Relaxed structures: P4/mmm FePd(001) on Fm-3m TaN(100)

5 cells of FePd(001) on 4 of TaN(100), with [2-10] along [011]; the film is strained by +2.8% and +2.8% in the plane and −3.1% along its normal. The learned potential PET-MAD placed the film on the substrate, for up to three pairs of terminations. DFT then relaxed up to 6 Å on each side of the interface, with the rest of the substrate held and the rest of the film rigid, and the same atoms of each slab alone.

The interface (20 Fe, 24 N, 20 Pd and 24 Ta atoms), relaxed in r2SCAN+rVV10:
88
Lattice="6.2063 0 0 0 6.2063 0 0 0 40.32" pbc="T T F"
N 2.826 3.003 7.06
N 5.929 3.003 7.06
N 2.826 6.106 7.06
N 5.929 6.106 7.06
Ta 1.272 1.448 7.421
Ta 4.376 1.448 7.421
Ta 1.272 4.551 7.421
Ta 4.376 4.551 7.421
Ta 2.865 3.025 9.346
Ta 5.969 3.025 9.346
Ta 2.865 6.128 9.346
Ta 5.969 6.128 9.346
N 1.314 1.476 9.598
N 4.418 1.476 9.598
N 1.314 4.58 9.598
N 4.418 4.58 9.598
N 2.802 3.011 11.601
N 5.905 3.011 11.601
N 2.802 6.114 11.601
N 5.905 6.114 11.601
Ta 1.259 1.462 11.812
Ta 4.362 1.462 11.812
Ta 1.259 4.565 11.812
Ta 4.362 4.565 11.812
Ta 3.018 3.044 13.825
Ta 5.758 3.052 13.831
N 1.278 1.686 13.863
N 1.292 4.426 13.926
Ta 2.712 6.163 13.859
Ta 6.065 6.158 13.855
N 4.381 4.763 14.013
N 4.389 1.357 14.095
Ta 1.301 1.358 15.946
N 6.031 2.986 16.01
N 2.744 3.053 16.044
Ta 1.24 4.681 16.056
N 2.923 6.102 16.122
N 5.852 6.147 16.122
Ta 4.415 4.463 16.174
Ta 4.371 1.541 16.331
N 1.284 1.506 18.018
N 1.259 4.568 18.172
Ta 2.903 2.911 18.326
Ta 5.95 3.047 18.284
N 4.372 4.638 18.348
Ta 5.881 0.101 18.391
Ta 2.713 6.123 18.379
N 4.349 1.475 18.755
Fe 4.404 4.612 20.323
Fe 3.239 1.048 20.551
Fe 5.66 2.073 20.599
Fe 1.824 3.437 20.591
Fe 0.793 5.93 20.63
Pd 5.053 0.278 22.327
Pd 1.343 1.567 22.34
Pd 3.807 2.835 22.316
Pd 0.043 4.037 22.309
Pd 2.613 5.291 22.302
Fe 3.202 0.946 24.126
Fe 5.663 2.171 24.123
Fe 1.936 3.444 24.126
Fe 0.726 5.887 24.124
Fe 4.429 4.656 24.151
Pd 5.053 0.318 25.935
Pd 1.329 1.559 25.935
Pd 3.812 2.8 25.935
Pd 0.088 4.042 25.935
Pd 2.571 5.283 25.935
Fe 3.191 0.938 27.739
Fe 5.674 2.18 27.739
Fe 1.95 3.421 27.739
Fe 4.433 4.662 27.739
Fe 0.709 5.903 27.739
Pd 5.053 0.318 29.542
Pd 1.329 1.559 29.542
Pd 3.812 2.8 29.542
Pd 0.088 4.042 29.542
Pd 2.571 5.283 29.542
Fe 3.191 0.938 31.346
Fe 5.674 2.18 31.346
Fe 1.95 3.421 31.346
Fe 4.433 4.662 31.346
Fe 0.709 5.903 31.346
Pd 5.053 0.318 33.149
Pd 1.329 1.559 33.149
Pd 3.812 2.8 33.149
Pd 0.088 4.042 33.149
Pd 2.571 5.283 33.149

The strained slab of P4/mmm FePd(001) alone (20 Fe and 20 Pd atoms), relaxed in r2SCAN+rVV10:
40
Lattice="6.2063 0 0 0 6.2063 0 0 0 25.92" pbc="T T F"
Fe 3.221 0.981 6.667
Fe 5.557 2.239 6.698
Fe 1.999 3.318 6.665
Fe 4.243 4.489 6.691
Fe 0.978 5.784 6.688
Pd 5.076 0.236 8.327
Pd 1.319 1.498 8.407
Pd 0.093 3.992 8.385
Pd 3.81 2.725 8.526
Pd 2.588 5.214 8.509
Fe 5.705 2.103 10.242
Fe 3.216 0.849 10.254
Fe 1.903 3.342 10.257
Fe 4.484 4.633 10.259
Fe 0.68 5.85 10.25
Pd 5.06 0.253 12.058
Pd 1.336 1.494 12.058
Pd 3.819 2.736 12.058
Pd 0.095 3.977 12.058
Pd 2.578 5.218 12.058
Fe 3.198 0.874 13.862
Fe 5.681 2.115 13.862
Fe 1.957 3.356 13.862
Fe 4.439 4.597 13.862
Fe 0.716 5.839 13.862
Pd 5.06 0.253 15.665
Pd 1.336 1.494 15.665
Pd 3.819 2.736 15.665
Pd 0.095 3.977 15.665
Pd 2.578 5.218 15.665
Fe 3.198 0.874 17.468
Fe 5.681 2.115 17.468
Fe 1.957 3.356 17.468
Fe 4.439 4.597 17.468
Fe 0.716 5.839 17.468
Pd 5.06 0.253 19.272
Pd 1.336 1.494 19.272
Pd 3.819 2.736 19.272
Pd 0.095 3.977 19.272
Pd 2.578 5.218 19.272
